Relaxed structures from a DFT study of SiMe3(OEt) adsorbed on bare monoclinic WO3(001)

They can include metastable forms and reference structures, such as a clean host or a free molecule. Learned potentials proposed many of the starting structures, and made any amorphous part.

A slab (C5H14O97SiW32), relaxed in r2SCAN+rVV10 with the first 64 atoms held:
149
Lattice="10.4162 0 0 -0.0416 10.4161 0 0 0 40" pbc="T T F"
O 4.424 1.112 5
O 9.318 1.441 5.007
O 9.612 6.32 5
O 4.089 6.649 5.007
W 4.149 1.048 6.661
W 9.277 1.123 6.662
O 8.126 4.812 6.746
O 2.88 4.854 6.699
W 4.048 6.331 6.662
W 9.336 6.256 6.661
O 2.897 10.02 6.746
O 8.067 10.062 6.699
O 2.665 2.281 6.782
O 5.561 5.127 6.781
O 7.852 7.489 6.782
O 0.332 10.335 6.781
O 7.856 2.3 7.171
O 0.109 2.528 7.24
O 5.28 2.561 7.194
O 0.368 5.108 7.168
O 2.628 7.508 7.171
O 5.297 7.737 7.24
O 0.051 7.769 7.194
O 5.555 10.316 7.168
W 1.564 3.659 7.407
W 6.673 3.763 7.408
W 6.751 8.867 7.407
W 1.444 8.971 7.408
O 9.296 0.739 8.964
O 3.805 1.02 8.976
O 4.067 5.947 8.964
O 8.992 6.228 8.976
O 1.916 3.687 9.095
O 6.723 4.072 9.104
O 7.103 8.895 9.095
O 1.494 9.28 9.104
W 4.215 0.994 10.665
W 9.344 1.102 10.664
O 0.459 2.131 10.727
O 5.624 2.179 10.667
O 8.207 2.538 10.728
O 0.05 4.708 10.725
W 9.402 6.202 10.665
W 4.115 6.31 10.664
O 5.646 7.339 10.727
O 0.395 7.387 10.667
O 2.978 7.746 10.728
O 5.237 9.916 10.725
O 3.039 2.491 11.233
O 5.211 4.751 11.222
O 2.626 5.152 11.223
O 8.226 7.699 11.233
O -0.018 9.959 11.222
O 7.813 10.36 11.223
W 1.601 3.622 11.293
W 6.707 3.693 11.293
O 7.883 5.107 11.284
W 6.788 8.83 11.293
W 1.478 8.902 11.293
O 2.654 10.315 11.284
O 4.554 1.029 12.857
O 9.432 1.367 12.868
O 9.741 6.237 12.857
O 4.203 6.575 12.868
O 6.74 3.255 12.977
O 1.204 3.591 12.988
O 1.512 8.464 12.978
O 6.39 8.802 12.988
W 4.238 6.13 14.55
W 9.337 6.202 14.55
W 9.466 0.925 14.553
W 4.155 0.994 14.553
O 2.724 2.134 14.621
O 3.067 4.72 14.555
O 8.321 4.675 14.618
O 5.745 5.087 14.622
O 7.906 7.344 14.606
O 3.095 9.885 14.627
O 8.254 9.93 14.564
O 0.513 10.296 14.632
O 7.969 2.088 15.114
O 5.297 2.497 15.119
O 0.484 5.132 15.114
O 2.739 7.29 15.109
O 0.064 7.703 15.115
O 5.676 10.339 15.115
O 0.133 2.449 15.178
W 6.824 3.516 15.184
W 1.538 3.629 15.177
O 5.317 7.655 15.179
W 1.594 8.719 15.177
W 6.725 8.833 15.179
O 9.449 0.568 16.748
O 4.236 5.75 16.733
O 9.012 6.151 16.74
O 3.869 0.944 16.763
O 1.945 3.618 16.867
O 6.878 3.879 16.886
O 7.135 8.807 16.87
O 1.648 9.066 16.879
W 4.291 6.053 18.431
W 9.361 6.175 18.429
W 9.521 0.848 18.45
W 4.182 0.97 18.46
O 0.49 2.054 18.645
O 5.658 2.084 18.626
O 0.429 7.267 18.613
O 8.328 2.334 18.686
O 0.133 4.707 18.657
O 5.679 7.255 18.654
O 3.11 7.531 18.678
O 5.331 9.911 18.674
O 3.083 2.367 19.029
O 0.14 9.866 19.019
O 5.372 4.686 19.07
O 2.807 5.037 19.088
O 8.048 4.991 19.148
O 8.291 7.567 19.057
O 2.798 10.185 19.093
O 7.987 10.24 19.088
W 6.911 3.479 19.184
W 1.597 3.595 19.164
W 1.676 8.681 19.165
W 6.788 8.796 19.172
O 6.871 3.18 20.847
O 1.326 3.554 20.832
O 1.641 8.386 20.829
O 6.525 8.728 20.841
H 9.74 1.678 20.918
H 4.315 1.748 21.035
H 4.285 10.349 21.056
H 9.582 10.352 21.37
C 4.392 0.846 21.652
C 9.633 0.96 21.744
O 1.597 0.871 22.055
H 5.378 0.86 22.12
H 8.675 1.17 22.222
C 0.368 1.164 22.704
Si 3.014 0.868 22.916
H 0.374 2.199 23.062
H 2.987 3.305 23.331
H 2.969 8.86 23.366
H 0.23 0.505 23.573
C 3.135 2.416 23.949
C 3.067 9.758 23.98
H 4.119 2.492 24.418
H 4.021 9.705 24.51
H 2.39 2.435 24.747
H 2.274 9.737 24.731

A slab (C5H14O97SiW32), relaxed in r2SCAN+rVV10 with the first 64 atoms held:
149
Lattice="10.4162 0 0 -0.0416 10.4161 0 0 0 40" pbc="T T F"
O 4.424 1.112 5
O 9.318 1.441 5.007
O 9.612 6.32 5
O 4.089 6.649 5.007
W 4.149 1.048 6.661
W 9.277 1.123 6.662
O 8.126 4.812 6.746
O 2.88 4.854 6.699
W 4.048 6.331 6.662
W 9.336 6.256 6.661
O 2.897 10.02 6.746
O 8.067 10.062 6.699
O 2.665 2.281 6.782
O 5.561 5.127 6.781
O 7.852 7.489 6.782
O 0.332 10.335 6.781
O 7.856 2.3 7.171
O 0.109 2.528 7.24
O 5.28 2.561 7.194
O 0.368 5.108 7.168
O 2.628 7.508 7.171
O 5.297 7.737 7.24
O 0.051 7.769 7.194
O 5.555 10.316 7.168
W 1.564 3.659 7.407
W 6.673 3.763 7.408
W 6.751 8.867 7.407
W 1.444 8.971 7.408
O 9.296 0.739 8.964
O 3.805 1.02 8.976
O 4.067 5.947 8.964
O 8.992 6.228 8.976
O 1.916 3.687 9.095
O 6.723 4.072 9.104
O 7.103 8.895 9.095
O 1.494 9.28 9.104
W 4.215 0.994 10.665
W 9.344 1.102 10.664
O 0.459 2.131 10.727
O 5.624 2.179 10.667
O 8.207 2.538 10.728
O 0.05 4.708 10.725
W 9.402 6.202 10.665
W 4.115 6.31 10.664
O 5.646 7.339 10.727
O 0.395 7.387 10.667
O 2.978 7.746 10.728
O 5.237 9.916 10.725
O 3.039 2.491 11.233
O 5.211 4.751 11.222
O 2.626 5.152 11.223
O 8.226 7.699 11.233
O -0.018 9.959 11.222
O 7.813 10.36 11.223
W 1.601 3.622 11.293
W 6.707 3.693 11.293
O 7.883 5.107 11.284
W 6.788 8.83 11.293
W 1.478 8.902 11.293
O 2.654 10.315 11.284
O 4.554 1.029 12.857
O 9.432 1.367 12.868
O 9.741 6.237 12.857
O 4.203 6.575 12.868
O 6.75 3.267 12.98
O 1.19 3.597 12.985
O 1.502 8.459 12.975
O 6.389 8.79 12.989
W 9.46 0.915 14.548
W 4.139 0.996 14.546
O 3.065 4.718 14.539
O 8.247 9.926 14.532
O 2.713 2.146 14.577
O 5.742 5.085 14.641
W 4.232 6.126 14.55
W 9.357 6.209 14.561
O 7.916 7.33 14.632
O 3.084 9.878 14.593
O 0.512 10.292 14.626
O 8.333 4.689 14.683
O 7.971 2.084 15.106
O 5.298 2.49 15.108
O 0.495 5.14 15.102
O 2.736 7.293 15.109
O 0.064 7.706 15.137
O 5.665 10.33 15.121
O 0.133 2.447 15.181
W 6.824 3.513 15.19
W 1.532 3.627 15.164
O 5.315 7.65 15.18
W 1.599 8.727 15.19
W 6.719 8.828 15.16
O 9.455 0.534 16.712
O 3.768 0.952 16.659
O 4.185 5.755 16.734
O 7.175 8.784 16.838
O 1.937 3.651 16.857
O 6.868 3.836 16.898
O 9.14 6.152 16.947
O 1.666 9.086 16.89
W 4.174 0.961 18.338
W 9.528 0.853 18.407
W 4.276 6.03 18.435
O 5.308 9.878 18.369
O 0.513 2.075 18.533
O 5.701 1.999 18.598
O 5.665 7.228 18.634
O 8.377 2.335 18.741
W 9.364 6.204 18.665
O 0.44 7.347 18.734
O 3.118 7.559 18.737
O 3.181 2.418 18.872
O 0.153 4.718 18.904
O 5.342 4.639 19.026
O 7.974 10.253 18.992
W 1.629 3.551 19.124
O 2.789 5.061 19.112
O 8.209 7.599 19.125
W 6.724 8.843 19.058
O 0.172 9.954 19.086
O 2.861 10.242 19.139
W 6.889 3.443 19.181
O 7.985 4.96 19.157
W 1.708 8.699 19.22
O 6.284 8.971 20.688
O 1.575 3.219 20.781
O 6.798 3.153 20.845
O 1.693 8.475 20.893
H 6.564 6.398 20.966
H 9.002 9.315 20.954
H 9.485 3.639 21.245
H 0.926 5.331 21.183
O 9.579 6.37 21.159
C 0.07 5.457 21.833
C 6.845 6.511 22.012
C 8.899 9.03 21.997
C 9.788 4.155 22.155
Si 8.552 7.22 22.241
H 6.829 5.513 22.46
H 6.088 7.122 22.507
H 9.853 9.243 22.488
H 8.127 9.652 22.451
H 0.034 3.498 22.718
H 8.89 4.332 22.747
H 0.438 5.94 22.739
C 9.005 6.91 24.031
H 9.987 7.303 24.298
H 8.943 5.872 24.356
H 8.271 7.474 24.618

A slab (C5H14O97SiW32), relaxed in r2SCAN+rVV10 with the first 64 atoms held:
149
Lattice="10.4162 0 0 -0.0416 10.4161 0 0 0 40" pbc="T T F"
O 4.424 1.112 5
O 9.318 1.441 5.007
O 9.612 6.32 5
O 4.089 6.649 5.007
W 4.149 1.048 6.661
W 9.277 1.123 6.662
O 8.126 4.812 6.746
O 2.88 4.854 6.699
W 4.048 6.331 6.662
W 9.336 6.256 6.661
O 2.897 10.02 6.746
O 8.067 10.062 6.699
O 2.665 2.281 6.782
O 5.561 5.127 6.781
O 7.852 7.489 6.782
O 0.332 10.335 6.781
O 7.856 2.3 7.171
O 0.109 2.528 7.24
O 5.28 2.561 7.194
O 0.368 5.108 7.168
O 2.628 7.508 7.171
O 5.297 7.737 7.24
O 0.051 7.769 7.194
O 5.555 10.316 7.168
W 1.564 3.659 7.407
W 6.673 3.763 7.408
W 6.751 8.867 7.407
W 1.444 8.971 7.408
O 9.296 0.739 8.964
O 3.805 1.02 8.976
O 4.067 5.947 8.964
O 8.992 6.228 8.976
O 1.916 3.687 9.095
O 6.723 4.072 9.104
O 7.103 8.895 9.095
O 1.494 9.28 9.104
W 4.215 0.994 10.665
W 9.344 1.102 10.664
O 0.459 2.131 10.727
O 5.624 2.179 10.667
O 8.207 2.538 10.728
O 0.05 4.708 10.725
W 9.402 6.202 10.665
W 4.115 6.31 10.664
O 5.646 7.339 10.727
O 0.395 7.387 10.667
O 2.978 7.746 10.728
O 5.237 9.916 10.725
O 3.039 2.491 11.233
O 5.211 4.751 11.222
O 2.626 5.152 11.223
O 8.226 7.699 11.233
O -0.018 9.959 11.222
O 7.813 10.36 11.223
W 1.601 3.622 11.293
W 6.707 3.693 11.293
O 7.883 5.107 11.284
W 6.788 8.83 11.293
W 1.478 8.902 11.293
O 2.654 10.315 11.284
O 4.554 1.029 12.857
O 9.432 1.367 12.868
O 9.741 6.237 12.857
O 4.203 6.575 12.868
O 6.738 3.254 12.977
O 1.206 3.589 12.988
O 1.504 8.463 12.977
O 6.398 8.797 12.989
W 4.236 6.132 14.55
W 9.466 0.929 14.555
W 4.153 0.982 14.55
O 2.723 2.13 14.62
O 3.071 4.716 14.557
O 8.325 4.674 14.618
O 5.745 5.088 14.62
W 9.346 6.193 14.554
O 7.915 7.338 14.632
O 3.092 9.876 14.603
O 8.259 9.93 14.574
O 0.514 10.299 14.634
O 7.968 2.089 15.113
O 5.294 2.492 15.125
O 0.497 5.132 15.107
O 2.737 7.292 15.107
O 0.066 7.703 15.127
O 5.678 10.337 15.106
O 0.133 2.452 15.178
W 6.816 3.514 15.177
W 1.546 3.623 15.178
O 5.317 7.657 15.171
W 1.591 8.721 15.181
W 6.729 8.829 15.18
O 3.842 0.896 16.733
O 4.227 5.773 16.727
O 9.465 0.584 16.76
O 9.066 6.114 16.767
O 1.953 3.609 16.87
O 6.873 3.888 16.875
O 7.115 8.809 16.874
O 1.662 9.084 16.881
W 4.201 0.953 18.42
W 4.277 6.067 18.426
W 9.512 0.865 18.463
O 5.665 2.067 18.549
W 9.392 6.159 18.461
O 0.444 7.278 18.608
O 0.51 2.05 18.664
O 8.33 2.346 18.663
O 0.151 4.69 18.71
O 5.676 7.252 18.675
O 3.108 7.548 18.68
O 5.325 9.906 18.71
O 3.128 2.356 19.033
O 5.357 4.681 19.039
O 8.293 7.566 19.031
O 0.142 9.878 19.039
W 6.895 3.494 19.15
O 2.805 5.045 19.081
O 8.031 4.987 19.138
O 2.814 10.206 19.147
O 7.98 10.235 19.055
W 1.63 3.571 19.173
W 1.675 8.706 19.174
W 6.805 8.778 19.18
O 6.8 3.145 20.801
O 1.428 3.496 20.849
O 1.627 8.401 20.836
H 10.244 6.095 20.921
O 6.581 8.714 20.855
H 8.549 1.369 21.016
H 10.361 1.407 21.03
H 8.539 6.358 21.44
C 9.453 1.237 21.616
C 9.576 6.299 21.771
H 9.467 0.21 21.986
O 9.319 3.968 22.208
H 9.875 7.266 22.178
C 9.747 5.189 22.784
Si 9.409 2.511 22.987
H 0.382 5.118 23.087
H 6.993 2.309 23.439
H 1.43 2.596 23.421
H 9.152 5.419 23.679
C 7.898 2.257 24.046
C 0.539 2.41 24.023
H 7.92 1.285 24.545
H 0.634 1.416 24.467
H 7.827 3.023 24.823
H 0.526 3.131 24.843

A slab (C5H14O97SiW32), relaxed in r2SCAN+rVV10 with the first 64 atoms held:
149
Lattice="10.4162 0 0 -0.0416 10.4161 0 0 0 40" pbc="T T F"
O 4.424 1.112 5
O 9.318 1.441 5.007
O 9.612 6.32 5
O 4.089 6.649 5.007
W 4.149 1.048 6.661
W 9.277 1.123 6.662
O 8.126 4.812 6.746
O 2.88 4.854 6.699
W 4.048 6.331 6.662
W 9.336 6.256 6.661
O 2.897 10.02 6.746
O 8.067 10.062 6.699
O 2.665 2.281 6.782
O 5.561 5.127 6.781
O 7.852 7.489 6.782
O 0.332 10.335 6.781
O 7.856 2.3 7.171
O 0.109 2.528 7.24
O 5.28 2.561 7.194
O 0.368 5.108 7.168
O 2.628 7.508 7.171
O 5.297 7.737 7.24
O 0.051 7.769 7.194
O 5.555 10.316 7.168
W 1.564 3.659 7.407
W 6.673 3.763 7.408
W 6.751 8.867 7.407
W 1.444 8.971 7.408
O 9.296 0.739 8.964
O 3.805 1.02 8.976
O 4.067 5.947 8.964
O 8.992 6.228 8.976
O 1.916 3.687 9.095
O 6.723 4.072 9.104
O 7.103 8.895 9.095
O 1.494 9.28 9.104
W 4.215 0.994 10.665
W 9.344 1.102 10.664
O 0.459 2.131 10.727
O 5.624 2.179 10.667
O 8.207 2.538 10.728
O 0.05 4.708 10.725
W 9.402 6.202 10.665
W 4.115 6.31 10.664
O 5.646 7.339 10.727
O 0.395 7.387 10.667
O 2.978 7.746 10.728
O 5.237 9.916 10.725
O 3.039 2.491 11.233
O 5.211 4.751 11.222
O 2.626 5.152 11.223
O 8.226 7.699 11.233
O -0.018 9.959 11.222
O 7.813 10.36 11.223
W 1.601 3.622 11.293
W 6.707 3.693 11.293
O 7.883 5.107 11.284
W 6.788 8.83 11.293
W 1.478 8.902 11.293
O 2.654 10.315 11.284
O 4.554 1.029 12.857
O 9.432 1.367 12.868
O 9.741 6.237 12.857
O 4.203 6.575 12.868
O 6.744 3.253 12.977
O 1.205 3.592 12.988
O 1.512 8.463 12.977
O 6.394 8.799 12.989
W 4.152 0.994 14.55
W 4.242 6.128 14.55
W 9.471 0.926 14.553
O 2.72 2.135 14.615
O 3.07 4.717 14.56
O 8.327 4.677 14.625
O 5.749 5.087 14.613
W 9.345 6.201 14.554
O 7.915 7.344 14.626
O 3.095 9.883 14.613
O 8.256 9.933 14.572
O 0.516 10.296 14.625
O 7.971 2.087 15.119
O 5.295 2.497 15.114
O 0.494 5.134 15.109
O 2.743 7.291 15.116
O 0.071 7.706 15.122
O 5.672 10.34 15.111
O 0.131 2.452 15.176
W 6.824 3.513 15.179
W 1.541 3.627 15.182
O 5.319 7.654 15.174
W 1.601 8.721 15.178
W 6.724 8.835 15.178
O 3.84 0.944 16.743
O 4.244 5.74 16.729
O 9.478 0.569 16.754
O 9.065 6.135 16.76
O 1.94 3.608 16.875
O 6.866 3.878 16.879
O 7.113 8.819 16.871
O 1.665 9.092 16.877
W 4.181 0.981 18.434
W 4.29 6.045 18.427
W 9.523 0.84 18.458
W 9.378 6.191 18.456
O 5.658 2.079 18.614
O 0.445 7.292 18.6
O 3.117 7.542 18.648
O 0.49 2.058 18.688
O 8.333 2.34 18.661
O 0.144 4.713 18.711
O 5.672 7.256 18.66
O 5.32 9.925 18.69
O 8.278 7.587 19.004
O 0.158 9.879 19.033
O 3.103 2.366 19.057
O 5.37 4.681 19.064
O 2.806 5.043 19.09
O 8.031 4.996 19.109
O 2.82 10.209 19.144
O 7.979 10.245 19.061
W 6.921 3.483 19.166
W 1.596 3.592 19.191
W 1.7 8.691 19.158
W 6.779 8.797 19.168
O 6.897 3.183 20.831
O 1.679 8.371 20.818
O 6.532 8.715 20.838
H 8.933 1.212 20.907
O 1.363 3.535 20.863
H 10.33 6.603 20.985
H 8.551 6.332 21.19
H 0.249 1.008 21.374
C 9.648 1.162 21.738
C 9.517 6.407 21.694
O 9.39 9.203 22.035
H 9.603 2.132 22.235
H 9.723 5.447 22.172
C 9.242 0.042 22.672
Si 9.454 7.809 22.932
H 8.19 0.155 22.962
H 7.022 7.73 23.362
H 1.463 7.881 23.407
H 9.849 0.105 23.585
C 7.92 7.658 23.98
C 0.558 7.795 24.01
H 7.895 6.7 24.504
H 0.615 6.863 24.578
H 7.87 8.444 24.737
H 0.553 8.613 24.734

A slab (C5H14O97SiW32), relaxed in r2SCAN+rVV10 with the first 64 atoms held:
149
Lattice="10.4162 0 0 -0.0416 10.4161 0 0 0 40" pbc="T T F"
O 4.424 1.112 5
O 9.318 1.441 5.007
O 9.612 6.32 5
O 4.089 6.649 5.007
W 4.149 1.048 6.661
W 9.277 1.123 6.662
O 8.126 4.812 6.746
O 2.88 4.854 6.699
W 4.048 6.331 6.662
W 9.336 6.256 6.661
O 2.897 10.02 6.746
O 8.067 10.062 6.699
O 2.665 2.281 6.782
O 5.561 5.127 6.781
O 7.852 7.489 6.782
O 0.332 10.335 6.781
O 7.856 2.3 7.171
O 0.109 2.528 7.24
O 5.28 2.561 7.194
O 0.368 5.108 7.168
O 2.628 7.508 7.171
O 5.297 7.737 7.24
O 0.051 7.769 7.194
O 5.555 10.316 7.168
W 1.564 3.659 7.407
W 6.673 3.763 7.408
W 6.751 8.867 7.407
W 1.444 8.971 7.408
O 9.296 0.739 8.964
O 3.805 1.02 8.976
O 4.067 5.947 8.964
O 8.992 6.228 8.976
O 1.916 3.687 9.095
O 6.723 4.072 9.104
O 7.103 8.895 9.095
O 1.494 9.28 9.104
W 4.215 0.994 10.665
W 9.344 1.102 10.664
O 0.459 2.131 10.727
O 5.624 2.179 10.667
O 8.207 2.538 10.728
O 0.05 4.708 10.725
W 9.402 6.202 10.665
W 4.115 6.31 10.664
O 5.646 7.339 10.727
O 0.395 7.387 10.667
O 2.978 7.746 10.728
O 5.237 9.916 10.725
O 3.039 2.491 11.233
O 5.211 4.751 11.222
O 2.626 5.152 11.223
O 8.226 7.699 11.233
O -0.018 9.959 11.222
O 7.813 10.36 11.223
W 1.601 3.622 11.293
W 6.707 3.693 11.293
O 7.883 5.107 11.284
W 6.788 8.83 11.293
W 1.478 8.902 11.293
O 2.654 10.315 11.284
O 4.554 1.029 12.857
O 9.432 1.367 12.868
O 9.741 6.237 12.857
O 4.203 6.575 12.868
O 6.746 3.273 12.979
O 1.206 3.589 13.014
O 1.512 8.481 12.979
O 6.385 8.798 12.986
W 9.421 0.946 14.558
W 4.225 1.006 14.566
O 2.717 2.13 14.637
O 3.059 4.715 14.584
W 4.224 6.192 14.566
W 9.372 6.247 14.559
O 7.888 7.329 14.604
O 8.24 9.92 14.551
O 8.32 4.696 14.673
O 5.715 5.089 14.665
O 3.086 9.905 14.663
O 0.48 10.296 14.668
W 1.554 3.61 15.03
O 7.957 2.091 15.099
O 5.305 2.498 15.089
O 0.495 5.102 15.093
O 2.721 7.301 15.091
O 0.069 7.704 15.096
O 5.673 10.323 15.118
O 0.137 2.459 15.158
W 6.838 3.58 15.196
O 5.309 7.66 15.182
W 1.609 8.788 15.196
W 6.76 8.818 15.182
O 9.427 0.59 16.744
O 4.184 5.795 16.745
O 3.873 0.974 16.758
O 9.07 6.182 16.75
O 1.934 3.588 16.885
O 6.856 3.852 16.912
O 7.171 8.795 16.866
O 1.645 9.07 16.909
W 9.446 0.856 18.449
W 4.263 6.11 18.441
W 4.209 0.915 18.451
W 9.361 6.185 18.451
O 5.669 7.298 18.625
O 5.386 9.942 18.613
O 0.461 2.117 18.69
W 1.672 3.559 18.718
O 0.212 4.754 18.697
O 0.408 7.33 18.721
O 5.623 2.107 18.772
O 8.302 2.324 18.761
O 3.085 7.535 18.776
O 3.077 2.377 19.056
O 5.394 4.76 19.104
O 2.813 4.995 19.068
O 8.092 4.976 19.129
O 8.277 7.55 19.11
O 0.182 9.977 19.1
O 8.018 10.213 19.101
W 6.857 3.511 19.24
W 6.79 8.756 19.198
O 2.863 10.2 19.173
W 1.632 8.717 19.25
H 9.752 3.303 20.492
O 6.874 3.3 20.923
O 1.358 3.519 20.881
O 1.623 8.467 20.925
O 6.475 8.744 20.859
C 10.387 3.532 21.339
H 4.418 4.923 21.275
H 4.431 2.06 21.386
H 2.942 1.113 21.634
H 10.143 4.525 21.717
H 3.004 5.932 21.663
C 3.545 1.94 22.015
C 3.592 5.066 21.974
H 10.263 2.791 22.125
Si 2.592 3.516 22.115
H 3.889 1.675 23.017
H 4.031 5.286 22.951
O 1.762 3.486 23.519
H 1.362 5.532 23.602
H 0.108 4.458 24.234
C 1.19 4.617 24.181
H 2.85 4.934 25.517
C 1.776 4.75 25.567
H 1.609 3.836 26.138
H 1.308 5.582 26.096

A slab (C5H14O97SiW32), relaxed in r2SCAN+rVV10 with the first 64 atoms held:
149
Lattice="10.4162 0 0 -0.0416 10.4161 0 0 0 40" pbc="T T F"
O 4.424 1.112 5
O 9.318 1.441 5.007
O 9.612 6.32 5
O 4.089 6.649 5.007
W 4.149 1.048 6.661
W 9.277 1.123 6.662
O 8.126 4.812 6.746
O 2.88 4.854 6.699
W 4.048 6.331 6.662
W 9.336 6.256 6.661
O 2.897 10.02 6.746
O 8.067 10.062 6.699
O 2.665 2.281 6.782
O 5.561 5.127 6.781
O 7.852 7.489 6.782
O 0.332 10.335 6.781
O 7.856 2.3 7.171
O 0.109 2.528 7.24
O 5.28 2.561 7.194
O 0.368 5.108 7.168
O 2.628 7.508 7.171
O 5.297 7.737 7.24
O 0.051 7.769 7.194
O 5.555 10.316 7.168
W 1.564 3.659 7.407
W 6.673 3.763 7.408
W 6.751 8.867 7.407
W 1.444 8.971 7.408
O 9.296 0.739 8.964
O 3.805 1.02 8.976
O 4.067 5.947 8.964
O 8.992 6.228 8.976
O 1.916 3.687 9.095
O 6.723 4.072 9.104
O 7.103 8.895 9.095
O 1.494 9.28 9.104
W 4.215 0.994 10.665
W 9.344 1.102 10.664
O 0.459 2.131 10.727
O 5.624 2.179 10.667
O 8.207 2.538 10.728
O 0.05 4.708 10.725
W 9.402 6.202 10.665
W 4.115 6.31 10.664
O 5.646 7.339 10.727
O 0.395 7.387 10.667
O 2.978 7.746 10.728
O 5.237 9.916 10.725
O 3.039 2.491 11.233
O 5.211 4.751 11.222
O 2.626 5.152 11.223
O 8.226 7.699 11.233
O -0.018 9.959 11.222
O 7.813 10.36 11.223
W 1.601 3.622 11.293
W 6.707 3.693 11.293
O 7.883 5.107 11.284
W 6.788 8.83 11.293
W 1.478 8.902 11.293
O 2.654 10.315 11.284
O 4.554 1.029 12.857
O 9.432 1.367 12.868
O 9.741 6.237 12.857
O 4.203 6.575 12.868
O 6.748 3.27 12.979
O 1.203 3.59 13.014
O 1.514 8.477 12.977
O 6.376 8.797 12.984
O 8.232 9.919 14.531
W 9.423 0.931 14.554
W 4.216 1.01 14.564
O 2.717 2.133 14.625
O 3.055 4.715 14.575
W 4.223 6.182 14.564
W 9.365 6.253 14.557
O 7.884 7.332 14.59
O 8.32 4.697 14.667
O 5.713 5.087 14.659
O 3.086 9.904 14.659
O 0.483 10.291 14.653
W 1.547 3.611 15.037
O 7.964 2.091 15.108
O 5.307 2.495 15.088
O 0.491 5.099 15.1
O 2.722 7.299 15.094
O 0.069 7.704 15.093
O 5.667 10.323 15.125
O 0.142 2.451 15.171
W 6.843 3.573 15.188
O 5.307 7.654 15.189
W 1.613 8.782 15.195
W 6.747 8.819 15.176
O 9.426 0.533 16.718
O 3.847 0.983 16.749
O 9.061 6.202 16.738
O 4.162 5.78 16.755
O 1.963 3.596 16.885
O 6.849 3.867 16.901
O 7.178 8.793 16.855
O 1.647 9.07 16.907
W 9.44 0.848 18.415
W 4.199 0.919 18.439
W 9.359 6.196 18.438
W 4.255 6.1 18.451
O 0.441 2.129 18.612
O 5.641 7.315 18.605
O 5.398 9.963 18.58
O 8.277 2.305 18.664
W 1.664 3.555 18.717
O 0.228 4.775 18.657
O 0.389 7.353 18.73
O 5.593 2.13 18.754
O 3.059 7.508 18.8
O 3.042 2.34 19.082
O 5.418 4.778 19.106
O 2.825 4.965 19.119
O 8.116 4.963 19.111
O 8.252 7.538 19.104
O 0.196 10.002 19.099
O 8.028 10.203 19.101
W 6.867 3.507 19.203
W 6.78 8.761 19.183
O 2.886 10.177 19.18
W 1.629 8.724 19.262
H 9.593 3.662 20.454
O 6.449 8.753 20.841
O 6.946 3.255 20.878
H 4.302 3.423 20.944
O 1.202 3.475 20.852
O 1.605 8.496 20.94
H 10.076 2.105 21.189
C 10.227 3.187 21.192
H 3.978 5.023 21.606
C 3.915 3.954 21.81
H 1.653 6.047 21.907
H 2.328 0.989 22.181
H 10.016 3.586 22.182
Si 2.216 3.437 22.266
H 4.575 3.739 22.655
C 2.083 1.73 22.947
C 1.392 5.881 22.959
H 0.338 6.15 23.077
H 1.081 1.512 23.321
O 1.51 4.484 23.295
H 2.14 7.776 23.608
H 3.317 6.461 23.731
H 2.782 1.597 23.775
C 2.265 6.721 23.858
H 1.995 6.568 24.904
